Relaxed structures: P4/nmm SnO(001) on P31c Si3N4(10-10)

6 cells of SnO(001) on 2 of Si3N4(10-10), with [100] along [1-210]; the film is strained by +2.0% and −1.4% in the plane and +0.4% along its normal. The learned potential PET-MAD placed the film on the substrate, for up to three pairs of terminations. DFT then relaxed up to 6 Å on each side of the interface, with the rest of the substrate held and the rest of the film rigid, and the same atoms of each slab alone.

The strained slab of P4/nmm SnO(001) alone (60 O and 60 Sn atoms), relaxed in r2SCAN+rVV10:
120
Lattice="0 7.7442 0 -11.2272 0 0 0 0 35.84" pbc="T T F"
Sn -7.594 1.09 7.122
Sn -3.851 1.09 7.122
Sn -0.109 1.09 7.122
Sn -7.594 4.961 7.122
Sn -3.851 4.961 7.122
Sn -0.109 4.962 7.122
O -7.594 3.026 8.246
O -3.851 3.026 8.245
O -0.11 3.027 8.245
O -7.594 6.897 8.245
O -3.851 6.898 8.245
O -0.109 6.898 8.244
O -9.466 1.09 8.308
O -5.722 1.09 8.308
O -1.98 1.09 8.309
O -9.466 4.962 8.308
O -5.722 4.962 8.309
O -1.98 4.961 8.309
Sn -9.466 3.026 9.427
Sn -5.723 3.025 9.426
Sn -1.98 3.025 9.427
Sn -9.466 6.898 9.426
Sn -5.723 6.898 9.427
Sn -1.98 6.898 9.427
Sn -7.592 1.089 11.991
Sn -3.849 1.089 11.991
Sn -0.107 1.089 11.991
Sn -7.592 4.961 11.991
Sn -3.849 4.961 11.991
Sn -0.107 4.961 11.991
O -7.592 3.024 13.112
O -3.85 3.024 13.112
O -0.107 3.024 13.112
O -7.592 6.896 13.112
O -3.85 6.896 13.112
O -0.107 6.896 13.112
O -9.463 1.09 13.169
O -5.721 1.09 13.169
O -1.978 1.09 13.169
O -9.463 4.962 13.169
O -5.721 4.962 13.169
O -1.978 4.962 13.169
Sn -9.463 3.026 14.289
Sn -5.721 3.026 14.289
Sn -1.979 3.026 14.289
Sn -9.463 6.898 14.289
Sn -5.721 6.898 14.289
Sn -1.979 6.898 14.289
Sn -7.592 1.089 16.782
Sn -3.849 1.089 16.782
Sn -0.107 1.089 16.782
Sn -7.592 4.961 16.782
Sn -3.849 4.961 16.782
Sn -0.107 4.961 16.782
O -7.592 3.024 17.903
O -3.85 3.024 17.903
O -0.107 3.024 17.903
O -7.592 6.896 17.903
O -3.85 6.896 17.903
O -0.107 6.896 17.903
O -9.463 1.09 17.96
O -5.721 1.09 17.96
O -1.978 1.09 17.96
O -9.463 4.962 17.96
O -5.721 4.962 17.96
O -1.978 4.962 17.96
Sn -9.463 3.026 19.081
Sn -5.721 3.026 19.081
Sn -1.979 3.026 19.081
Sn -9.463 6.898 19.081
Sn -5.721 6.898 19.081
Sn -1.979 6.898 19.081
Sn -7.592 1.089 21.573
Sn -3.849 1.089 21.573
Sn -0.107 1.089 21.573
Sn -7.592 4.961 21.573
Sn -3.849 4.961 21.573
Sn -0.107 4.961 21.573
O -7.592 3.024 22.694
O -3.85 3.024 22.694
O -0.107 3.024 22.694
O -7.592 6.896 22.694
O -3.85 6.896 22.694
O -0.107 6.896 22.694
O -9.463 1.09 22.752
O -5.721 1.09 22.752
O -1.978 1.09 22.752
O -9.463 4.962 22.752
O -5.721 4.962 22.752
O -1.978 4.962 22.752
Sn -9.463 3.026 23.872
Sn -5.721 3.026 23.872
Sn -1.979 3.026 23.872
Sn -9.463 6.898 23.872
Sn -5.721 6.898 23.872
Sn -1.979 6.898 23.872
Sn -7.596 1.093 26.474
Sn -3.854 1.093 26.474
Sn -0.112 1.093 26.474
Sn -7.596 4.965 26.474
Sn -3.854 4.965 26.474
Sn -0.112 4.965 26.474
O -7.595 3.029 27.591
O -3.853 3.029 27.591
O -0.11 3.029 27.591
O -7.595 6.901 27.591
O -3.853 6.901 27.591
O -0.11 6.901 27.591
O -9.468 1.094 27.658
O -5.726 1.094 27.658
O -1.984 1.094 27.658
O -9.468 4.966 27.658
O -5.726 4.966 27.658
O -1.984 4.966 27.658
Sn -9.465 3.029 28.783
Sn -5.723 3.029 28.783
Sn -1.98 3.029 28.783
Sn -9.465 6.901 28.783
Sn -5.723 6.901 28.783
Sn -1.98 6.901 28.783

The interface (96 N, 60 O, 72 Si and 60 Sn atoms), relaxed in r2SCAN+rVV10:
288
Lattice="0 7.7442 0 -11.2272 0 0 0 0 57.6" pbc="T T F"
N -10.384 6.242 7.135
N -4.771 6.242 7.135
N -9.709 1.291 7.318
N -4.096 1.291 7.318
N -8.443 3.973 7.716
N -2.829 3.973 7.716
Si -10.549 0.008 7.826
Si -4.936 0.008 7.826
Si -9.388 5.329 8.018
Si -3.775 5.329 8.018
Si -9.474 2.566 8.327
Si -3.86 2.566 8.327
Si -7.068 3.574 8.985
Si -1.454 3.574 8.985
N -11.09 2.799 9.223
N -5.476 2.799 9.223
N -5.782 0 9.368
N -0.168 0 9.368
N -8.212 2.407 9.525
N -2.599 2.407 9.525
N -9.683 5.553 9.691
N -4.07 5.553 9.691
N -6.954 5.07 9.89
N -1.34 5.07 9.89
Si -5.631 6.179 10.145
Si -0.017 6.179 10.145
Si -5.647 1.431 10.413
Si -0.034 1.431 10.413
Si -8.431 5.232 10.808
Si -2.817 5.232 10.808
Si -8.442 2.238 11.175
Si -2.828 2.238 11.175
N -9.784 1.181 11.387
N -4.171 1.181 11.387
N -6.88 1.651 11.674
N -1.266 1.651 11.674
N -8.733 3.848 11.779
N -3.12 3.848 11.779
N -11.046 6.541 11.833
N -5.433 6.541 11.833
N -8.233 6.516 11.928
N -2.62 6.516 11.928
Si -9.64 7.454 12.289
Si -4.027 7.454 12.289
Si -6.78 6.429 12.875
Si -1.166 6.429 12.875
Si -6.78 1.629 13.418
Si -1.166 1.629 13.418
Si -8.422 4.094 13.447
Si -2.808 4.094 13.447
N -6.89 4.9 13.691
N -1.277 4.9 13.691
N -9.584 0 13.996
N -6.777 0 13.996
N -3.97 0 13.996
N -1.163 0 13.996
N -11.009 2.452 14.017
N -8.203 2.452 13.975
N -5.396 2.452 14.017
N -2.589 2.452 13.975
N -9.697 4.9 14.301
N -4.083 4.9 14.301
Si -5.615 4.094 14.546
Si -0.001 4.094 14.546
Si -9.587 1.629 14.574
Si -3.973 1.629 14.574
Si -9.587 6.429 15.118
Si -3.973 6.429 15.118
Si -6.78 7.431 15.696
Si -1.166 7.431 15.696
N -11.009 6.5 16.109
N -8.203 6.536 16.13
N -5.396 6.5 16.109
N -2.589 6.536 16.13
N -5.929 3.872 16.232
N -0.316 3.872 16.232
N -9.697 1.687 16.307
N -4.083 1.687 16.307
N -6.89 1.158 16.612
N -1.277 1.158 16.612
Si -5.615 2.301 16.883
Si -0.001 2.301 16.883
Si -5.615 5.221 17.267
Si -0.001 5.221 17.267
Si -8.422 1.349 17.432
Si -2.808 1.349 17.432
Si -8.422 6.173 17.816
Si -2.808 6.173 17.816
N -9.697 5.03 18.087
N -4.083 5.03 18.087
N -6.89 5.559 18.392
N -1.277 5.559 18.392
N -8.736 0 18.467
N -3.123 0 18.467
N -8.203 2.628 18.59
N -2.589 2.628 18.59
N -11.009 2.664 18.569
N -5.396 2.664 18.569
Si -9.587 3.558 19.003
Si -3.973 3.558 19.003
Si -6.78 2.557 19.581
Si -1.166 2.557 19.581
Si -6.78 5.501 20.125
Si -1.166 5.501 20.125
Si -8.422 0.222 20.153
Si -2.808 0.222 20.153
N -6.89 1.028 20.398
N -1.277 1.028 20.398
N -9.584 3.872 20.703
N -6.777 3.872 20.703
N -3.97 3.872 20.703
N -1.163 3.872 20.703
N -11.009 6.324 20.724
N -8.203 6.324 20.682
N -5.396 6.324 20.724
N -2.589 6.324 20.682
N -9.697 1.028 21.008
N -4.083 1.028 21.008
Si -5.615 0.222 21.252
Si -0.001 0.222 21.252
Si -9.587 5.501 21.281
Si -3.973 5.501 21.281
Si -9.585 2.555 21.821
Si -3.971 2.56 21.81
Si -6.79 3.551 22.402
Si -1.157 3.57 22.406
N -11 2.627 22.814
N -8.205 2.632 22.84
N -5.399 2.629 22.78
N -2.589 2.691 22.818
N -5.944 7.732 22.921
N -9.719 5.521 23.035
N -4.094 5.579 22.995
N -0.302 7.74 22.972
N -6.911 5.008 23.341
N -1.281 5.033 23.335
Si -5.63 6.166 23.583
Si -0.003 6.165 23.655
Si -5.601 1.346 23.919
Si -11.221 1.365 23.987
Si -2.818 5.284 24.119
Si -8.454 5.159 24.17
Si -8.409 2.211 24.522
Si -2.836 2.378 24.495
N -4.069 1.19 24.719
N -9.715 1.108 24.855
N -6.846 1.654 25.053
N -1.257 1.866 25.078
N -3.232 3.943 25.134
N -8.75 3.771 25.203
N -2.572 6.599 25.22
N -8.249 6.432 25.313
N -5.386 6.537 25.26
N -11.051 6.47 25.39
Si -3.974 7.471 25.684
Si -9.606 7.377 25.818
Si -6.784 6.314 26.266
Si -1.272 6.506 26.373
Si -6.623 1.409 26.775
Si -1.207 1.879 26.802
Si -8.145 3.778 26.807
Si -3.135 4.148 26.841
N -6.761 4.755 26.956
N -1.083 0.229 27.312
N -1.774 5.159 27.323
N -2.726 2.534 27.374
N -6.853 7.56 27.375
N -7.939 2.228 27.465
Sn -4.304 1.155 27.84
Sn -8.689 0.32 28.438
Sn -5.268 4.427 28.425
Sn -1.056 3.777 28.759
Sn -8.988 4.325 29.067
Sn -1.234 0.35 29.319
O -5.033 2.589 29.514
O -3.262 0.61 29.584
O -4.988 6.026 29.685
O -6.977 4.322 29.781
O -8.831 6.207 29.844
O -2.762 4.175 29.937
O -10.495 0.423 30.005
O -7.297 0.531 29.971
O -10.841 4.416 30.082
O -1.194 2.16 30.224
O -8.914 2.636 30.208
O -1.317 6.437 30.333
Sn -6.877 2.384 30.887
Sn -3.39 2.386 30.933
Sn -6.821 6.365 30.854
Sn -3.302 5.929 30.993
Sn -10.57 6.28 31.221
Sn -10.546 2.204 31.367
Sn -8.772 0.404 33.653
Sn -5.03 0.404 33.653
Sn -1.287 0.404 33.653
Sn -8.772 4.276 33.653
Sn -5.03 4.276 33.653
Sn -1.287 4.276 33.653
O -10.643 0.405 34.832
O -6.901 0.405 34.832
O -3.159 0.405 34.832
O -8.773 2.339 34.774
O -5.03 2.339 34.774
O -1.288 2.339 34.774
O -10.643 4.277 34.832
O -6.901 4.277 34.832
O -3.159 4.277 34.832
O -8.773 6.211 34.774
O -5.03 6.211 34.774
O -1.288 6.211 34.774
Sn -10.644 2.34 35.952
Sn -6.902 2.34 35.952
Sn -3.159 2.34 35.952
Sn -10.644 6.212 35.952
Sn -6.902 6.212 35.952
Sn -3.159 6.212 35.952
Sn -8.772 0.404 38.445
Sn -5.03 0.404 38.445
Sn -1.287 0.404 38.445
Sn -8.772 4.276 38.445
Sn -5.03 4.276 38.445
Sn -1.287 4.276 38.445
O -10.643 0.405 39.623
O -6.901 0.405 39.623
O -3.159 0.405 39.623
O -8.773 2.339 39.565
O -5.03 2.339 39.565
O -1.288 2.339 39.565
O -10.643 4.277 39.623
O -6.901 4.277 39.623
O -3.159 4.277 39.623
O -8.773 6.211 39.565
O -5.03 6.211 39.565
O -1.288 6.211 39.565
Sn -10.644 2.34 40.743
Sn -6.902 2.34 40.743
Sn -3.159 2.34 40.743
Sn -10.644 6.212 40.743
Sn -6.902 6.212 40.743
Sn -3.159 6.212 40.743
Sn -8.772 0.404 43.236
Sn -5.03 0.404 43.236
Sn -1.287 0.404 43.236
Sn -8.772 4.276 43.236
Sn -5.03 4.276 43.236
Sn -1.287 4.276 43.236
O -10.643 0.405 44.414
O -6.901 0.405 44.414
O -3.159 0.405 44.414
O -8.773 2.339 44.357
O -5.03 2.339 44.357
O -1.288 2.339 44.357
O -10.643 4.277 44.414
O -6.901 4.277 44.414
O -3.159 4.277 44.414
O -8.773 6.211 44.357
O -5.03 6.211 44.357
O -1.288 6.211 44.357
Sn -10.644 2.34 45.535
Sn -6.902 2.34 45.535
Sn -3.159 2.34 45.535
Sn -10.644 6.212 45.535
Sn -6.902 6.212 45.535
Sn -3.159 6.212 45.535
Sn -8.777 0.408 48.137
Sn -5.034 0.408 48.137
Sn -1.292 0.408 48.137
Sn -8.777 4.28 48.137
Sn -5.034 4.28 48.137
Sn -1.292 4.28 48.137
O -10.649 0.409 49.321
O -6.906 0.409 49.321
O -3.164 0.409 49.321
O -8.776 2.344 49.254
O -5.033 2.344 49.254
O -1.291 2.344 49.254
O -10.649 4.281 49.321
O -6.906 4.281 49.321
O -3.164 4.281 49.321
O -8.776 6.216 49.254
O -5.033 6.216 49.254
O -1.291 6.216 49.254
Sn -10.646 2.343 50.446
Sn -6.903 2.343 50.446
Sn -3.161 2.343 50.446
Sn -10.646 6.216 50.446
Sn -6.903 6.216 50.446
Sn -3.161 6.216 50.446
